Relaxed surfaces of Y4Cd3F18 (I-43m)

Miller indices refer to the conventional cell with roughly a = 8.5 Å. A slab's termination, or an adsorbate's site, needn't be the most stable one. Unless it was free, the lattice is the bulk crystal's, which may come from another functional.

A (110) slab (6 Cd, 36 F and 8 Y atoms), relaxed in PBEsol with the first 18 atoms held:
50
Lattice="7.3281 0 0 -2.4427 6.909 0 0 0 27.2668" pbc="T T F"
F 3.608 2.631 12.068
F 1.278 4.278 12.068
F 2.7 0.066 12.177
F -0.838 2.568 12.177
F 5.208 4.705 12.808
F 2.7 6.478 12.808
F 0.258 0.364 12.923
Y 1.532 2.167 12.872
Cd 4.885 1.727 13.633
Cd 0 5.182 13.633
F 2.7 3.819 14.344
Y 3.975 5.621 14.395
F 2.765 1.251 14.458
F 0.258 3.024 14.458
F 5.143 3.521 15.09
F 1.605 6.023 15.09
F 6.163 0.824 15.198
F -1.278 6.085 15.198
F 1.871 0.639 6.778
F 1.018 3.967 7.622
Cd -0.589 5.516 7.731
F 5.18 4.251 8.342
Y 1.489 1.986 8.428
F 0.37 0.09 8.729
F 0.757 6.789 8.937
F -0.462 2.532 9.242
F 3.366 2.629 9.21
Y 5.157 3.255 10.323
F 5.229 0.892 10.522
F -0.721 5.125 10.464
F 3.524 5.057 10.492
F 1.4 1.658 10.698
Y 1.538 6.039 10.749
Cd 4.914 6.754 10.834
Cd 2.471 3.299 16.432
Y -0.904 2.584 16.517
F 3.842 5.112 16.569
F 0.344 4.347 16.745
F 1.081 1.603 16.775
F 4.164 1.671 16.802
Y 0.272 6.71 16.944
F 1.981 5.987 18.025
F -1.52 6.084 18.057
F 5.643 3.334 18.33
F 2.813 3.544 18.538
Y 3.932 5.44 18.839
F 2.737 0.796 18.924
Cd 4.296 2.061 19.536
F 5.903 0.512 19.645
F 4.314 4.093 20.489

A (210) slab (18 Cd, 108 F and 24 Y atoms), relaxed in PBEsol with the first 90 atoms held:
150
Lattice="8.4618 0 0 0 18.9211 0 0 0 30.0878" pbc="T T F"
F 4.677 3.063 11.934
F 2.618 17.279 11.884
Y 6.885 3.079 11.982
F 5.844 5.354 11.956
F 0 14.235 12.118
Cd 0 0 12.206
Cd 4.231 0 12.206
Cd 0 9.461 12.206
F 2.213 9.461 12.206
F 6.249 9.461 12.206
F 0 4.687 12.293
Y 6.885 15.842 12.429
F 2.618 1.642 12.528
F 5.844 13.567 12.455
F 4.677 15.858 12.478
Y 5.808 7.345 12.911
F 8.015 7.296 12.927
F 2.618 14.365 12.855
F 1.613 12.002 12.977
F 4.231 11.265 13.108
F 0 1.98 13.195
F 5.844 1.243 13.326
Y 1.577 5.9 13.393
F 3.785 5.948 13.376
F 6.849 17.801 13.449
F 6.849 11.602 13.776
F 0.446 16.308 13.826
F 1.613 18.599 13.848
Y 2.654 16.324 13.874
F 4.231 8.558 14.01
F 2.018 3.784 14.098
Cd 4.231 3.784 14.098
F 6.444 3.784 14.098
Cd 0 13.245 14.098
Cd 4.231 13.245 14.098
F 4.231 17.931 14.185
F 1.613 7.891 14.348
Y 2.654 10.166 14.321
F 0.446 10.182 14.37
F 6.849 14.887 14.42
F 6.849 8.689 14.747
F 3.785 1.62 14.819
Y 1.577 1.669 14.803
F 5.844 6.325 14.869
F 0 5.589 15
F 4.231 15.224 15.088
F 1.613 14.488 15.218
Y 5.808 0.224 15.285
F 8.015 0.272 15.269
F 2.618 12.124 15.341
F 2.618 5.926 15.668
F 4.677 10.631 15.718
F 5.844 12.923 15.74
Y 6.885 10.647 15.766
F 0 2.882 15.903
Cd 0 7.568 15.99
Cd 4.231 7.568 15.99
Cd 0 17.029 15.99
F 2.213 17.029 15.99
F 6.249 17.029 15.99
F 0 12.255 16.077
F 5.844 2.214 16.24
Y 6.885 4.489 16.214
F 4.677 4.506 16.262
F 2.618 9.211 16.312
F 2.618 3.013 16.639
Y 5.808 14.913 16.695
F 8.015 14.865 16.711
F 1.613 0.649 16.761
F 4.231 18.834 16.892
F 0 9.548 16.98
F 5.844 8.812 17.111
F 6.849 6.448 17.233
Y 1.577 13.468 17.177
F 3.785 13.517 17.161
F 6.849 0.25 17.56
F 0.446 4.955 17.61
F 1.613 7.246 17.632
Y 2.654 4.971 17.658
F 4.231 16.127 17.795
Cd 0 1.892 17.882
Cd 4.231 1.892 17.882
F 2.018 11.353 17.882
Cd 4.231 11.353 17.882
F 6.444 11.353 17.882
F 4.231 6.579 17.969
F 1.613 15.459 18.132
Y 2.654 17.734 18.106
F 6.849 3.534 18.204
F 0.446 17.75 18.154
F 1.021 17.351 7.938
F 3.025 8.837 8.076
F 2.434 6.263 9.224
F 1.255 3.151 9.387
F 4.155 3.615 9.36
F 3.709 16.355 9.393
Y 1.702 16.98 9.743
F 5.892 12.886 9.766
Y 2.627 8.829 10.009
F 1.811 11.028 9.958
F 1.635 14.724 9.964
F 7.297 4.164 10.113
Cd 0.742 5.199 10.08
F 4.249 0.668 10.238
F 0.44 8.683 10.228
Cd 4.619 14.62 10.203
F 1.555 0.288 10.41
Y 2.841 2.321 10.446
Cd 4.137 5.463 10.422
F 4.394 10.173 10.405
F 6.432 15.713 10.373
F 7.166 1.218 10.986
F 4.504 7.52 11.038
Y 1.432 12.811 11.001
F 3.619 12.834 10.967
F 8.442 16.991 11.204
F 7.935 11.56 11.264
Y 5.666 11.548 11.414
F 2.469 4.327 11.483
F 1.805 6.865 11.516
F 6.036 13.949 18.572
F 6.7 16.486 18.605
Y 1.435 9.266 18.674
F 3.704 9.253 18.824
F 4.211 3.822 18.883
F 0.274 13.293 19.05
F 2.936 0.674 19.102
Y 5.663 8.002 19.087
F 7.85 7.979 19.121
Y 7.072 18.493 19.642
F 5.786 1.604 19.677
F 2.201 5.1 19.715
F 0.163 10.64 19.683
Cd 8.368 15.35 19.666
F 0.018 1.224 19.85
Cd 0.389 6.193 19.885
F 4.67 12.13 19.86
Cd 4.973 15.614 20.008
F 3.067 16.65 19.974
F 5.866 6.089 20.124
F 6.042 9.785 20.13
Y 6.858 11.984 20.079
Y 5.933 3.833 20.345
F 1.662 7.927 20.322
F 7.94 4.459 20.695
F 8.386 17.198 20.728
F 5.486 17.662 20.701
F 6.665 14.551 20.864
F 7.256 11.976 22.012
F 5.252 3.462 22.149

A (100) slab (9 Cd, 54 F and 12 Y atoms), relaxed in PBEsol:
75
Lattice="8.4618 0 0 0 8.4618 0 0 0 27.7972" pbc="T T F"
F 0 0 7.496
F 5.02 1.127 7.825
F 7.335 3.441 7.825
F 1.127 5.02 7.825
F 3.441 7.335 7.825
Y 7.017 1.445 8.319
Y 1.445 7.017 8.319
F 2.783 2.783 9.284
F 5.679 5.679 9.284
Cd 4.231 4.231 9.489
Cd 4.231 0 9.614
Cd 0 4.231 9.614
F 2.002 0.153 9.717
F 0.153 2.002 9.717
F 8.308 6.46 9.717
F 6.46 8.308 9.717
F 5.951 2.511 10.026
F 2.511 5.951 10.026
F 3.872 1.586 11.292
Y 1.655 1.655 11.33
F 1.586 3.872 11.292
F 6.876 4.59 11.292
Y 6.807 6.807 11.33
F 4.59 6.876 11.292
F 0 0 11.71
F 4.231 4.231 11.808
F 5.867 0.418 12.298
F 8.044 2.595 12.298
Y 5.807 2.655 12.293
Y 2.655 5.807 12.293
F 0.418 5.867 12.298
F 2.595 8.044 12.298
F 1.65 1.65 13.51
F 6.812 6.812 13.51
Cd 0 0 13.899
Cd 4.231 0 13.899
F 4.231 2.224 13.899
Cd 0 4.231 13.899
F 2.224 4.231 13.899
F 6.238 4.231 13.899
F 4.231 6.238 13.899
F 6.812 1.65 14.288
F 1.65 6.812 14.288
F 2.595 0.418 15.5
F 0.418 2.595 15.5
Y 2.655 2.655 15.505
Y 5.807 5.807 15.505
F 8.044 5.867 15.5
F 5.867 8.044 15.5
F 4.231 4.231 15.989
F 0 0 16.088
F 4.59 1.586 16.505
Y 6.807 1.655 16.467
F 6.876 3.872 16.505
F 1.586 4.59 16.505
Y 1.655 6.807 16.467
F 3.872 6.876 16.505
F 2.511 2.511 17.771
F 5.951 5.951 17.771
F 6.46 0.153 18.08
F 8.308 2.002 18.08
F 0.153 6.46 18.08
F 2.002 8.308 18.08
Cd 4.231 0 18.183
Cd 0 4.231 18.183
Cd 4.231 4.231 18.308
F 5.679 2.783 18.513
F 2.783 5.679 18.513
Y 1.445 1.445 19.478
Y 7.017 7.017 19.478
F 3.441 1.127 19.973
F 1.127 3.441 19.973
F 7.335 5.02 19.973
F 5.02 7.335 19.973
F 0 0 20.301

A (211) slab (18 Cd, 108 F and 24 Y atoms), relaxed in PBEsol with the first 56 atoms held:
150
Lattice="11.9668 0 0 0 14.6562 0 0 0 25.7924" pbc="T T F"
F 4.557 6.05 11.105
F 7.41 6.05 11.105
F 4.557 13.378 11.105
F 7.41 13.378 11.105
F 0 7.006 11.233
F 0 14.334 11.233
F 3.817 2.12 11.532
F 8.15 2.12 11.532
F 3.817 9.448 11.532
F 8.15 9.448 11.532
F 5.983 3.72 11.928
F 5.983 11.049 11.928
Cd 2.992 0 12.008
Cd 8.975 0 12.008
Cd 2.992 7.328 12.008
Cd 8.975 7.328 12.008
F 5.983 0.838 12.054
F 0 3.608 12.088
F 5.983 8.166 12.054
F 0 10.936 12.088
Y 2.23 3.353 12.448
Y 9.737 3.353 12.448
Y 2.23 10.681 12.448
Y 9.737 10.681 12.448
F 1.535 5.723 12.849
F 10.431 5.723 12.849
F 1.535 13.051 12.849
F 10.431 13.051 12.849
F 1.427 1.278 12.912
F 10.54 1.278 12.912
Y 5.983 5.796 12.856
F 1.427 8.606 12.912
F 10.54 8.606 12.912
Y 5.983 13.124 12.856
F 3.817 4.628 13.305
F 8.15 4.628 13.305
F 3.817 11.956 13.305
F 8.15 11.956 13.305
Cd 5.983 2.443 13.735
Y 0 7.039 13.735
Cd 5.983 9.771 13.735
Y 0 14.368 13.735
F 4.448 7.07 13.801
F 7.519 7.07 13.801
F 4.448 14.399 13.801
F 7.519 14.399 13.801
F 3.702 2.185 14.1
F 8.265 2.185 14.1
F 3.702 9.513 14.1
F 8.265 9.513 14.1
F 1.427 3.608 14.559
F 10.54 3.608 14.559
F 1.427 10.936 14.559
F 10.54 10.936 14.559
F 5.983 4.563 14.688
F 5.983 11.891 14.688
F 9.071 12.203 7.54
F 2.934 4.566 7.691
F 9.024 4.605 7.697
F 2.932 11.809 7.714
F 1.422 1.439 7.8
F 10.525 1.475 7.813
F 1.54 8.543 7.829
F 10.295 8.504 7.812
F 5.947 5.923 8.345
F 5.948 13.303 8.41
F 0.017 13.457 8.547
F 0.024 6.096 8.645
Cd 9.553 10.329 8.579
F 11.805 10.581 8.68
Cd 2.861 2.622 8.773
Cd 9.114 2.675 8.799
Cd 2.866 9.859 8.816
Y 3.891 5.872 9.042
Y 8.038 5.916 9.033
Y 8.035 13.239 9.033
F 7.405 0.93 9.084
F 4.531 0.969 9.081
F 7.367 8.09 9.15
F 4.565 8.256 9.099
Y 3.877 13.107 9.056
Y 11.957 0.773 9.325
Y 11.901 8.211 9.3
F 7.442 10.99 9.262
F 4.673 3.712 9.42
F 7.265 3.7 9.395
F 4.741 10.997 9.392
F 2.325 14.427 9.834
F 9.635 14.492 9.839
F 9.692 7.001 9.906
F 2.335 7.098 9.889
Cd 0.05 12.148 10.228
Y 5.969 2.153 10.326
Y 6.113 9.463 10.31
F 1.369 2.225 10.364
F 10.608 2.234 10.383
F 2.338 4.544 10.436
Cd 11.951 4.999 10.429
F 9.633 11.938 10.39
F 9.607 4.504 10.457
F 1.434 9.503 10.463
F 10.434 9.456 10.487
F 2.408 11.876 10.453
F 2.16 6.961 14.849
F 9.812 7.22 14.791
F 9.75 14.22 15.113
F 2.221 14.308 15.057
F 0.046 12.971 15.346
F 0.064 1.101 15.373
F 0.041 8.481 15.404
F 11.914 5.74 15.496
Cd 3.035 12.192 15.47
F 5.923 1.183 15.561
Cd 9.571 5.263 15.63
F 5.88 8.571 15.575
Y 8.179 0.907 15.816
Cd 9.321 12.145 15.84
Y 3.668 8.157 15.851
Y 3.615 1.044 16.038
Cd 2.338 4.968 15.992
Y 8.39 8.425 16.18
F 7.604 6.003 16.384
Y 0.142 10.438 16.441
F 4.61 13.602 16.425
F 4.467 5.963 16.452
F 2.198 9.48 16.529
F 4.406 10.734 16.548
F 7.668 10.797 16.49
F 2.116 2.522 16.647
Y 11.793 2.814 16.688
F 7.453 2.972 16.688
F 9.967 9.821 16.714
F 7.622 13.593 16.686
F 9.826 1.656 16.81
Y 6.094 4.58 16.808
F 4.61 3.069 16.872
Y 6.012 12.033 17.114
F 1.628 12.007 17.193
F 10.236 4.158 17.327
F 2.336 6.919 17.34
F 9.915 7.044 17.291
Cd 0.541 13.961 17.304
Cd 0.118 7.054 17.403
F 10.917 12.232 17.431
F 2.588 0.088 17.639
F 0.859 4.622 17.587
F 7.262 8.304 17.852
F 0.055 1.22 18.12
F 0.154 9.084 18.121
F 6.013 12.292 19.073

A (310) slab (12 Cd, 72 F and 16 Y atoms), relaxed in PBEsol with the first 45 atoms held:
100
Lattice="8.4618 0 0 -4.2309 13.3793 0 0 0 28.8525" pbc="T T F"
F 1.613 1.251 12.084
F 5.844 7.976 12.155
F 0 7.266 12.388
F -3.785 12.359 12.386
Y -1.577 12.382 12.432
F 4.231 0.638 12.512
Y 1.577 3.357 12.748
F 3.785 3.311 12.771
F 2.618 7.694 13.002
Cd 0 9.365 13.088
Cd 4.231 9.365 13.088
F 2.618 11.037 13.175
F -0.446 2.04 13.406
Y 5.808 1.995 13.429
F 0 4.714 13.665
Y -1.577 6.349 13.745
F 4.677 6.372 13.791
F 0 11.465 13.788
F -2.618 10.755 14.022
F 5.844 4.1 14.093
Cd 0 0 14.426
F 2.213 0 14.426
F 6.249 0 14.426
F 2.618 4.947 14.375
F -1.613 8.432 14.477
F 1.613 2.625 14.831
F 1.613 9.279 14.76
F 4.231 1.914 15.064
F 0.446 7.007 15.062
Y 2.654 7.03 15.107
F 4.231 8.666 15.188
F 3.785 11.339 15.446
Y 1.577 11.385 15.424
F 6.849 2.342 15.678
Cd 0 4.014 15.764
Cd 4.231 4.014 15.764
F -1.613 5.685 15.851
Y -2.654 10.022 16.105
F -0.446 10.068 16.082
F 0 12.741 16.34
Y 2.654 0.997 16.421
F 0.446 1.02 16.467
F 4.231 6.113 16.464
F 1.613 5.403 16.698
F -2.618 12.128 16.769
F -1.04 3.917 7.777
F 2.195 8.267 8.96
F 6.021 6.324 9.098
F 6.667 1.731 9.294
Y 6.926 4.271 9.654
F 4.138 12.487 9.74
F 0.167 5.722 9.825
F 1.219 12.144 9.843
F 4.732 4.107 9.906
F -0.639 8.309 9.991
Y 5.744 8.12 10.066
Cd 4.93 0.888 10.26
F -1.198 13.213 10.421
Cd -0.059 1.079 10.556
F 3.833 7.084 10.63
Y 1.409 7.31 10.552
F 4.358 9.824 10.841
F 0.287 3.203 10.856
Y 2.77 11.419 11.011
F 1.522 9.537 11.357
F 6.116 2.727 11.48
F 2.073 5.21 11.625
F -1.346 10.42 11.644
F 6.685 0.163 11.749
F 6.498 5.478 11.722
Cd 4.295 5.217 11.759
F 2.273 7.927 17.109
Cd 0.099 8.099 17.112
F 2.62 3.052 17.218
F -2.102 8.173 17.224
F 2.392 13.046 17.24
F 1.932 10.485 17.298
F 5.673 3.926 17.503
F 4.593 1.571 17.742
Y 6.819 1.806 17.837
F -0.101 3.519 17.945
F 4.556 10.123 18.004
Y 5.656 6.144 18.189
F -0.535 6.229 18.343
Cd 4.214 12.231 18.359
Cd 0.512 11.788 18.576
F 3.579 5.175 18.652
F -1.186 12.966 18.725
Y 1.426 5.027 18.804
F 0.415 9.455 18.934
F 4.461 7.682 19.038
F -0.151 0.809 19.072
Y 2.704 9.018 19.217
Cd 4.312 3.258 19.542
F 1.697 6.999 19.545
F 2.465 11.386 19.549
F 6.04 2.106 19.826
F 5.802 4.971 19.932
F 2.244 3.531 20.115
F 3.045 9.173 21.152

A (211) slab (9 Cd, 54 F and 12 Y atoms), relaxed in PBEsol with the first 30 atoms held:
75
Lattice="7.3281 0 0 0 11.9668 0 0 0 27.0721" pbc="T T F"
F 6.163 4.557 11.564
F 6.163 7.41 11.564
F 5.208 0 11.693
F 2.765 3.817 11.991
F 2.765 8.15 11.991
F 1.165 5.983 12.387
F 1.278 0 12.547
Cd 4.885 2.992 12.467
F 4.048 5.983 12.513
Cd 4.885 8.975 12.467
Y 1.532 2.23 12.907
Y 1.532 9.737 12.907
F 6.49 1.535 13.308
Y 6.418 5.983 13.315
F 6.49 10.431 13.308
F 3.608 1.427 13.371
F 3.608 10.54 13.371
F 0.258 3.817 13.764
F 0.258 8.15 13.764
Y 5.174 0 14.195
Cd 2.443 5.983 14.195
F 5.143 4.448 14.261
F 5.143 7.519 14.261
F 2.7 3.702 14.559
F 2.7 8.265 14.559
F 1.278 1.427 15.018
F 1.278 10.54 15.018
F 0.322 5.983 15.147
F 5.208 2.167 15.446
F 5.208 9.8 15.446
F 5.128 3.478 7.849
F 5.128 8.489 7.849
F 3.574 1.23 8.173
F 3.574 10.737 8.173
F 0.769 2.629 8.373
F 0.769 9.338 8.373
Cd 2.938 3.116 8.723
Cd 2.938 8.851 8.723
F 6.519 5.983 9.033
F 6.477 0 9.151
Y 6.544 3.802 9.346
Y 6.544 8.164 9.346
Y 4.376 0 9.738
F 1.426 4.626 9.675
F 1.426 7.34 9.675
F 4.108 4.639 9.826
F 4.108 7.328 9.826
Cd 0.896 0 10.234
F 5.133 2.298 10.361
F 5.133 9.669 10.361
F 2.644 1.324 10.683
Y 2.733 5.983 10.729
F 2.644 10.643 10.683
F 0.343 2.394 11.144
F 0.343 9.573 11.144
F 3.441 0 15.819
Cd 7.26 3.012 15.756
Cd 7.26 8.955 15.756
F 3.74 5.983 16.137
F 6.312 0 16.259
Y 3.989 3.745 16.273
Y 3.989 8.221 16.273
Y 1.312 0 16.746
F 1.783 4.363 16.978
F 6.048 4.503 16.994
F 6.048 7.463 16.994
F 1.783 7.604 16.978
F 0.45 1.83 17.498
Y 0.378 5.983 17.5
F 0.45 10.137 17.498
Cd 4.6 0 17.689
F 4.095 2.241 17.764
F 4.095 9.725 17.764
F 2.596 0 18.443
F 0.333 5.983 19.466
